Relaxed structures from a DFT study of these cases:
- atomic O on the Ta(110) surface; 1.6 O atoms/nm²
- subsurface interstitial O under the Ta(110) surface; 1.6 O atoms/nm²
- inward diffusion of O at the Ta(110) surface; 1.6 O atoms/nm²
- outward diffusion of O at the Ta(110) surface; 1.6 O atoms/nm²
- the transition state for diffusion of O into the Ta(110) surface; 1.6 O atoms/nm²

They can include metastable forms, forms that only their symmetry keeps from distorting, and reference structures, such as a clean host or a free molecule. Many lattices were held, and may come from another functional. Learned potentials proposed many of the starting structures, and made any amorphous part.

A slab (1 O and 48 Ta atoms), relaxed in rev-vdW-DF2 with the first 16 atoms held:
49
Lattice="8.0841 0 0 -2.6947 7.6218 0 0 0 25.2" pbc="T T F"
Ta 4.042 0 5.5
Ta 6.737 0.953 5.5
Ta 1.347 1.906 5.5
Ta 4.042 2.858 5.5
Ta -1.347 3.811 5.5
Ta 1.347 4.764 5.5
Ta 4.042 5.716 5.5
Ta -1.347 6.669 5.5
Ta 0 0 7.834
Ta 2.695 0.953 7.834
Ta 5.389 1.906 7.834
Ta 0 2.858 7.834
Ta 2.695 3.811 7.834
Ta 5.389 4.764 7.834
Ta 0 5.716 7.834
Ta 2.695 6.669 7.834
Ta 6.736 3.809 10.149
Ta 4.042 -0.001 10.154
Ta 6.734 0.95 10.151
Ta 1.341 1.908 10.151
Ta 4.041 2.854 10.151
Ta 1.346 4.765 10.154
Ta 4.046 5.711 10.151
Ta -1.346 6.668 10.154
Ta 2.689 0.95 12.493
Ta 5.384 1.898 12.491
Ta -0.002 2.858 12.5
Ta 2.689 3.811 12.5
Ta 5.39 4.761 12.5
Ta 0.004 5.722 12.51
Ta 2.694 6.663 12.493
Ta -2.693 7.617 12.501
Ta 6.741 0.947 14.837
Ta 1.345 1.909 14.828
Ta 4.035 2.86 14.837
Ta -1.347 3.811 14.83
Ta 1.344 4.776 14.846
Ta 4.046 5.716 14.827
Ta -1.335 6.67 14.846
Ta 4.043 0.001 14.864
Ta 5.34 1.836 17.045
Ta 0.024 0.003 17.063
Ta 2.657 1.051 17.102
Ta -0.03 2.921 17.133
Ta 2.69 3.835 17.063
Ta 5.458 4.756 17.133
Ta 0.117 5.882 17.141
Ta 2.799 6.666 17.101
O -0.912 4.426 18.208

A slab (1 O and 48 Ta atoms), relaxed in rev-vdW-DF2 with the first 16 atoms held:
49
Lattice="8.0841 0 0 -2.6947 7.6218 0 0 0 25.2" pbc="T T F"
Ta 4.042 0 5.5
Ta 6.737 0.953 5.5
Ta 1.347 1.906 5.5
Ta 4.042 2.858 5.5
Ta -1.347 3.811 5.5
Ta 1.347 4.764 5.5
Ta 4.042 5.716 5.5
Ta -1.347 6.669 5.5
Ta 0 0 7.834
Ta 2.695 0.953 7.834
Ta 5.389 1.906 7.834
Ta 0 2.858 7.834
Ta 2.695 3.811 7.834
Ta 5.389 4.764 7.834
Ta 0 5.716 7.834
Ta 2.695 6.669 7.834
Ta 4.042 0 10.148
Ta 6.75 0.944 10.145
Ta 4.041 2.86 10.15
Ta -1.347 3.811 10.148
Ta 1.349 4.763 10.15
Ta -1.361 6.679 10.145
Ta 1.361 1.925 10.156
Ta 4.029 5.697 10.157
Ta 0.001 0.001 12.514
Ta 2.705 0.962 12.492
Ta 5.439 1.871 12.461
Ta 0.005 2.871 12.492
Ta 2.695 3.812 12.536
Ta 5.385 4.752 12.493
Ta -0.049 5.752 12.461
Ta 2.685 6.661 12.493
O 2.695 3.812 14.82
Ta 4.042 0.001 14.86
Ta 6.784 0.921 14.854
Ta 1.376 1.946 14.857
Ta 4.343 2.647 14.864
Ta -1.347 3.812 14.86
Ta 1.047 4.978 14.864
Ta 4.014 5.678 14.857
Ta -1.393 6.703 14.854
Ta 2.695 3.812 17.036
Ta 0 0.001 17.116
Ta 2.709 0.983 17.129
Ta 0.023 2.883 17.129
Ta 5.367 4.741 17.129
Ta 2.681 6.641 17.129
Ta 5.482 1.841 17.205
Ta -0.092 5.783 17.205

A slab (1 O and 48 Ta atoms), relaxed in rev-vdW-DF2 with the first 16 atoms held:
49
Lattice="8.0841 0 0 -2.6947 7.6218 0 0 0 25.2" pbc="T T F"
Ta 4.042 0 5.5
Ta 6.737 0.953 5.5
Ta 1.347 1.906 5.5
Ta 4.042 2.858 5.5
Ta -1.347 3.811 5.5
Ta 1.347 4.764 5.5
Ta 4.042 5.716 5.5
Ta -1.347 6.669 5.5
Ta 0 0 7.834
Ta 2.695 0.953 7.834
Ta 5.389 1.906 7.834
Ta 0 2.858 7.834
Ta 2.695 3.811 7.834
Ta 5.389 4.764 7.834
Ta 0 5.716 7.834
Ta 2.695 6.669 7.834
Ta 3.996 0.031 10.118
Ta 6.732 0.95 10.15
Ta 4.046 2.859 10.15
Ta -1.303 3.778 10.118
Ta 1.347 4.768 10.15
Ta -1.348 6.663 10.15
Ta 1.347 1.904 10.163
Ta 4.041 5.715 10.202
Ta 2.645 0.985 12.529
Ta 5.388 1.904 12.526
Ta 0.047 2.822 12.529
Ta 2.734 3.867 12.523
Ta 5.683 4.554 12.526
Ta -0.001 5.715 12.526
O 4.041 5.715 12.473
Ta 2.399 6.875 12.526
Ta 5.347 7.562 12.523
Ta 4.04 5.713 14.841
Ta 3.994 0.029 14.924
Ta 6.727 0.943 14.882
Ta 1.346 1.903 14.87
Ta 4.048 2.862 14.882
Ta -1.304 3.776 14.924
Ta 1.35 4.77 14.882
Ta -1.354 6.657 14.882
Ta 2.67 0.964 17.138
Ta 5.387 1.902 17.13
Ta 0.019 2.839 17.137
Ta 2.707 3.829 17.117
Ta 5.377 4.766 17.13
Ta -0.003 5.713 17.13
Ta 2.701 6.659 17.13
Ta 5.371 7.596 17.117

A slab (1 O and 48 Ta atoms), relaxed in rev-vdW-DF2 with the first 16 atoms held:
49
Lattice="8.0841 0 0 -2.6947 7.6218 0 0 0 25.2" pbc="T T F"
Ta 4.042 0 5.5
Ta 6.737 0.953 5.5
Ta 1.347 1.906 5.5
Ta 4.042 2.858 5.5
Ta -1.347 3.811 5.5
Ta 1.347 4.764 5.5
Ta 4.042 5.716 5.5
Ta -1.347 6.669 5.5
Ta 0 0 7.834
Ta 2.695 0.953 7.834
Ta 5.389 1.906 7.834
Ta 0 2.858 7.834
Ta 2.695 3.811 7.834
Ta 5.389 4.764 7.834
Ta 0 5.716 7.834
Ta 2.695 6.669 7.834
Ta 4.015 0.014 10.11
Ta 4.064 5.695 10.111
Ta 6.742 0.96 10.151
Ta 1.346 1.907 10.179
Ta 4.028 2.859 10.163
Ta -1.345 3.81 10.179
Ta 1.346 4.761 10.155
Ta -1.342 6.656 10.163
Ta 2.808 6.83 12.276
Ta 2.673 0.92 12.519
Ta 5.341 1.927 12.516
Ta 5.366 4.732 12.519
Ta 0.012 5.661 12.55
Ta -2.658 7.583 12.516
Ta -0.039 2.802 12.558
Ta 2.639 3.804 12.55
O 1.961 5.631 13.687
Ta 6.667 0.855 14.866
Ta 1.286 1.741 14.905
Ta 3.95 2.753 14.896
Ta 6.602 3.699 14.904
Ta 3.927 5.621 14.864
Ta -1.416 6.547 14.897
Ta 1.296 7.482 14.864
Ta 1.146 4.48 15.152
Ta 5.278 1.76 17.119
Ta 5.288 7.469 17.119
Ta 2.619 0.807 17.153
Ta -0.107 2.708 17.164
Ta 2.655 3.644 17.231
Ta 5.277 4.644 17.152
Ta -0.145 5.623 17.231
Ta 2.592 6.525 17.164

A slab (1 O and 48 Ta atoms), relaxed in rev-vdW-DF2 with the first 16 atoms held:
49
Lattice="8.0841 0 0 -2.6947 7.6218 0 0 0 25.2" pbc="T T F"
Ta 4.042 0 5.5
Ta 6.737 0.953 5.5
Ta 1.347 1.906 5.5
Ta 4.042 2.858 5.5
Ta -1.347 3.811 5.5
Ta 1.347 4.764 5.5
Ta 4.042 5.716 5.5
Ta -1.347 6.669 5.5
Ta 0 0 7.834
Ta 2.695 0.953 7.834
Ta 5.389 1.906 7.834
Ta 0 2.858 7.834
Ta 2.695 3.811 7.834
Ta 5.389 4.764 7.834
Ta 0 5.716 7.834
Ta 2.695 6.669 7.834
Ta 6.732 0.96 10.147
Ta 4.045 5.72 10.134
Ta -1.339 6.667 10.147
Ta 4.038 0.006 10.151
Ta 1.342 1.898 10.17
Ta 4.036 2.861 10.162
Ta -1.341 3.809 10.151
Ta 1.352 4.759 10.162
Ta 0.005 0.007 12.496
Ta 2.691 0.953 12.532
Ta 5.376 1.909 12.507
Ta 0.002 2.856 12.532
Ta 2.692 3.807 12.525
Ta 5.407 4.747 12.454
Ta 0.008 5.705 12.506
Ta 2.673 6.68 12.454
Ta 4.135 5.846 14.621
Ta 6.707 3.801 14.822
Ta -1.309 6.641 14.85
Ta 1.348 7.59 14.822
Ta 6.697 0.98 14.85
Ta 1.314 1.858 14.893
Ta 3.984 2.847 14.899
Ta 1.357 4.705 14.898
O 3.309 4.68 16.122
Ta 5.345 4.755 17.048
Ta 2.703 6.624 17.046
Ta 2.699 0.761 17.146
Ta -0.18 2.801 17.146
Ta 5.363 7.587 17.134
Ta 5.278 1.849 17.151
Ta -0.016 5.593 17.151
Ta 2.433 3.433 17.457
